Relaxed surfaces of CrB6O12 (R-3)

Miller indices refer to the conventional cell with roughly a = 7.0 Å, c = 15.8 Å. A slab's termination, or an adsorbate's site, needn't be the most stable one. Unless it was free, the lattice is the bulk crystal's, which may come from another functional.

A (10-14) slab (24 B, 4 Cr and 48 O atoms), relaxed in r2SCAN+rVV10 with the first 30 atoms held:
76
Lattice="6.8539 0 0 0 9.5206 0 0 0 27.1416" pbc="T T F"
O 0.991 5.641 11.219
O 5.53 5.162 11.539
O 5.386 9.341 11.501
B 1.324 4.566 12.018
O 3.094 8.982 11.972
O 0.805 8.387 12.139
B 4.419 8.628 12.128
B 5.861 4.089 12.337
O 2.622 4.33 12.326
B 2.103 8.151 12.447
O 0.333 3.735 12.493
O 4.751 7.555 12.926
O 4.895 3.376 12.964
O 2.436 7.076 13.246
B 3.758 6.722 13.403
O 2.764 2.217 13.739
Cr 3.427 3.891 13.882
O 4.09 5.566 14.026
B 3.096 1.061 14.362
O 4.418 0.707 14.518
O 2.103 0.228 14.839
O 1.959 4.407 14.8
O 6.521 4.048 15.271
B 4.751 9.152 15.318
O 4.232 3.452 15.439
B 0.993 3.694 15.428
B 2.434 8.675 15.637
O 6.049 8.917 15.625
B 5.53 3.217 15.747
O 3.759 8.321 15.793
O 3.953 4.925 6.705
O 2.821 2.51 7.027
B 3.114 1.315 7.702
Cr 3.127 4.067 7.687
O 4.427 1.012 7.87
O 1.636 4.835 8.096
O 2.102 0.546 8.171
O 6.263 4.403 8.727
B 4.76 9.457 8.702
B 0.732 4.089 8.839
B 2.421 8.997 9.012
O 6.048 9.257 9.009
O 4.024 3.746 9.108
O 3.747 8.65 9.162
B 5.372 3.555 9.339
O 1.171 3.019 9.557
O 1.461 8.309 9.648
B 0.258 2.131 10.145
O 5.766 2.487 10.073
O 6.18 7.145 10.442
Cr 6.84 8.81 10.613
O 0.672 0.999 10.704
B 6.523 6 11.082
O 1.343 2.754 16.332
O 1.49 7.98 16.318
O 5.856 2.223 16.621
O 0.801 0.65 17.171
B 0.329 2.124 17.164
Cr 0.023 8.691 17.169
O 6.586 6.966 17.58
O 5.406 9.166 18.004
B 0.45 5.977 18.166
O 6.78 4.72 18.25
O 0.443 2.451 18.549
O 3.137 9.24 18.582
O 1.704 6.198 18.688
B 4.373 8.672 18.74
B 0.669 3.73 18.882
O 0.808 8.804 19.028
B 2.105 8.752 19.362
O 4.566 7.596 19.577
B 2.2 5.326 19.653
O 1.662 4.083 19.778
B 3.442 7.136 20.224
O 3.231 5.794 20.417
O 2.436 8.037 20.51

A (0001) slab (12 B, 2 Cr and 24 O atoms), relaxed in r2SCAN+rVV10:
38
Lattice="6.8539 0 0 -3.4269 5.9356 0 0 0 22.0556" pbc="T T F"
O -0.993 3.004 7.135
O 1.322 3.574 7.135
O -0.329 5.294 7.135
B 0.327 2.624 7.2
B -1.317 4.34 7.2
B 0.991 4.906 7.2
O 0.656 1.313 7.314
O -2.618 4.711 7.314
O 1.962 5.848 7.314
Cr 0 0 8.369
O 1.468 0.083 9.418
O 6.048 1.229 9.418
O 2.765 4.623 9.418
O 3.759 0.642 9.62
B 2.435 1.023 9.551
B 4.751 1.597 9.551
O 2.103 2.359 9.62
O 4.418 2.935 9.62
B 3.096 3.316 9.551
O 2.436 1.022 12.436
O 4.751 1.598 12.436
O 3.094 3.315 12.436
B 3.758 0.641 12.505
B 2.103 2.36 12.505
B 4.419 2.934 12.505
O 0.806 2.728 12.637
O -1.468 3.874 12.637
O 0.662 5.27 12.637
Cr 0 3.957 13.686
O -0.656 2.644 14.741
O 1.465 4.045 14.741
O -0.809 5.182 14.741
O 5.532 0.383 14.92
O 0.993 0.953 14.92
B -0.327 1.333 14.856
O 3.756 4.599 14.92
B 2.436 4.986 14.856
B -2.11 5.552 14.856

A (10-14) slab (24 B, 4 Cr and 48 O atoms), relaxed in r2SCAN+rVV10 with the first 48 atoms held:
76
Lattice="6.8539 0 0 0 9.5206 0 0 0 31.0643" pbc="T T F"
O 5.53 5.162 11.539
B 1.324 4.566 12.018
O 3.094 8.982 11.972
O 0.805 8.387 12.139
B 4.419 8.628 12.128
B 5.861 4.089 12.337
O 2.622 4.33 12.326
B 2.103 8.151 12.447
O 0.333 3.735 12.493
O 4.751 7.555 12.926
O 4.895 3.376 12.964
O 2.436 7.076 13.246
B 3.758 6.722 13.403
O 2.764 2.217 13.739
Cr 3.427 3.891 13.882
O 4.09 5.566 14.026
B 3.096 1.061 14.362
O 4.418 0.707 14.518
O 2.103 0.228 14.839
O 1.959 4.407 14.8
O 6.521 4.048 15.271
B 4.751 9.152 15.318
O 4.232 3.452 15.439
B 0.993 3.694 15.428
B 2.434 8.675 15.637
O 6.049 8.917 15.625
B 5.53 3.217 15.747
O 3.759 8.321 15.793
O 1.324 2.621 16.226
O 1.468 7.962 16.264
O 5.863 2.142 16.546
B 0.331 1.788 16.702
O 6.191 6.804 17.038
Cr 0 8.478 17.182
O 0.663 0.631 17.325
B 6.523 5.647 17.662
O 0.991 5.293 17.818
O 5.53 4.815 18.138
O 5.386 8.994 18.1
B 1.324 4.218 18.617
O 3.094 8.634 18.571
O 0.805 8.039 18.738
B 4.419 8.281 18.727
B 5.861 3.741 18.936
O 2.622 3.983 18.925
B 2.103 7.804 19.046
O 0.333 3.387 19.092
O 4.751 7.207 19.525
O 6.068 0.036 9.237
O 3.708 9.238 9.208
B 4.778 0.575 9.369
B 2.494 0.194 9.647
O 4.619 1.894 9.613
B 3.315 2.44 9.775
O 3.093 3.723 9.765
O 1.453 8.8 9.784
O 2.265 1.495 9.917
O 6.192 7.074 10.3
Cr 6.767 8.642 10.573
B 6.533 5.92 11.037
O 0.99 5.648 11.218
O 5.406 9.348 11.526
O 4.875 3.021 19.539
O 2.437 6.722 19.846
B 3.748 6.449 20.027
Cr 3.513 3.727 20.491
O 4.089 5.295 20.764
O 1.162 1.354 21.147
B 0.112 0.409 21.289
O 1.974 3.569 21.28
O 0.334 8.646 21.299
B 0.933 2.655 21.417
O 5.662 0.954 21.451
B 5.503 2.273 21.696
O 4.213 2.813 21.827
O 6.573 3.131 21.856

A (01-15) slab (24 B, 4 Cr and 48 O atoms), relaxed in r2SCAN+rVV10:
76
Lattice="6.8539 0 0 3.4269 11.2194 0 0 0 25.1905" pbc="T T F"
O 2.935 4.733 7.079
O 6.607 10.116 7.48
O 8.898 10.727 7.566
B 3.227 3.617 7.668
B 7.911 9.81 7.82
O 4.556 3.196 7.93
B 5.586 9.372 8.03
O 4.28 9.787 7.964
O 2.201 2.715 8.104
B 4.828 2.017 8.526
O 8.198 8.635 8.465
B 2.523 1.554 8.711
O 6.147 1.608 8.658
O 5.867 8.189 8.674
Cr 10.237 11.194 8.662
B 7.175 7.83 8.924
O 1.524 0.654 9.033
O 3.82 1.222 9.049
O 7.464 6.706 9.633
O 9.638 10.613 10.129
O 5.373 5.413 10.299
O 3.09 4.831 10.391
B 4.407 4.515 10.625
O 7.651 4.395 10.779
B 3.125 9.429 10.79
B 2.099 4.009 10.869
O 4.439 9.155 10.979
Cr 6.851 5.957 11.147
O 4.738 3.306 11.193
O 8.972 8.626 11.212
O 2.418 2.799 11.445
B 4.786 7.92 11.527
O 6.073 7.558 11.571
B 3.74 2.498 11.711
B 2.446 7.387 11.761
O 3.777 7.116 12.019
O 8.348 6.493 12.055
O 4.072 1.434 12.474
O 6.209 5.304 12.716
O 1.933 0.244 13.135
O 9.931 10.841 13.172
B 4.408 10.569 13.429
B 6.541 4.239 13.48
O 7.634 10.399 13.62
O 7.863 3.939 13.745
B 8.922 10.037 13.664
Cr 3.43 0.781 14.044
O 5.543 3.432 13.997
O 4.735 9.331 13.978
O 9.269 8.801 14.212
B 1.328 2.728 14.322
O 2.629 2.342 14.411
B 3.729 8.527 14.4
B 5.873 2.223 14.565
O 7.191 1.907 14.799
O 4.907 1.324 14.892
O 4.07 7.344 15.062
O 2.817 0.031 15.558
O 6.461 5.516 16.141
O 1.903 6.083 16.157
B 6.533 10.127 16.267
O 4.134 5.13 16.533
B 7.758 5.184 16.479
Cr 3.471 6.763 16.528
O 7.841 9.768 16.516
B 5.452 4.72 16.665
O 5.51 9.322 16.726
O 8.08 4.023 17.087
O 2.574 8.169 17.226
B 8.121 8.585 17.16
O 5.725 3.541 17.26
B 5.797 8.147 17.371
B 7.054 3.121 17.523
O 4.81 7.23 17.624
O 7.101 7.84 17.711
O 7.346 2.004 18.112

A (0001) slab (18 B, 3 Cr and 36 O atoms), relaxed in r2SCAN+rVV10 with the first 19 atoms held:
57
Lattice="6.8539 0 0 -3.4269 5.9356 0 0 0 27.3478" pbc="T T F"
O 2.436 1.022 12.432
O 4.751 1.598 12.432
O 3.094 3.315 12.432
B 3.758 0.641 12.499
B 2.103 2.36 12.499
B 4.419 2.934 12.499
O 0.805 2.727 12.624
O -1.468 3.875 12.624
O 0.663 5.269 12.624
Cr 0 3.957 13.674
O -0.663 2.645 14.724
O 1.468 4.039 14.724
O -0.805 5.187 14.724
B -0.331 1.337 14.849
B 2.434 4.98 14.849
B -2.103 5.554 14.849
O 5.53 0.38 14.916
O 0.991 0.956 14.916
O 3.759 4.599 14.916
O -0.993 3.004 7.135
O 1.322 3.574 7.135
O -0.329 5.294 7.135
B 0.327 2.624 7.2
B -1.317 4.34 7.2
B 0.991 4.906 7.2
O 0.656 1.313 7.314
O -2.618 4.711 7.314
O 1.962 5.848 7.314
Cr 0 0 8.369
O 1.468 0.083 9.418
O 6.048 1.229 9.418
O 2.765 4.623 9.418
O 3.759 0.642 9.62
B 2.435 1.023 9.551
B 4.751 1.597 9.551
O 2.103 2.359 9.62
O 4.418 2.935 9.62
B 3.096 3.316 9.551
O -0.332 1.336 17.728
O 2.436 4.979 17.728
O -2.103 5.555 17.728
B 5.53 0.382 17.797
B 0.992 0.955 17.797
B 3.758 4.598 17.797
O 4.233 0.749 17.93
O 1.959 1.896 17.93
O 4.089 3.291 17.93
Cr 3.427 1.979 18.979
O 2.771 0.666 20.033
O 4.892 2.067 20.033
O 2.618 3.203 20.033
B -0.991 3.008 20.148
B 1.317 3.574 20.148
B -0.327 5.29 20.148
O 0.329 2.62 20.212
O -1.322 4.34 20.212
O 0.993 4.911 20.212
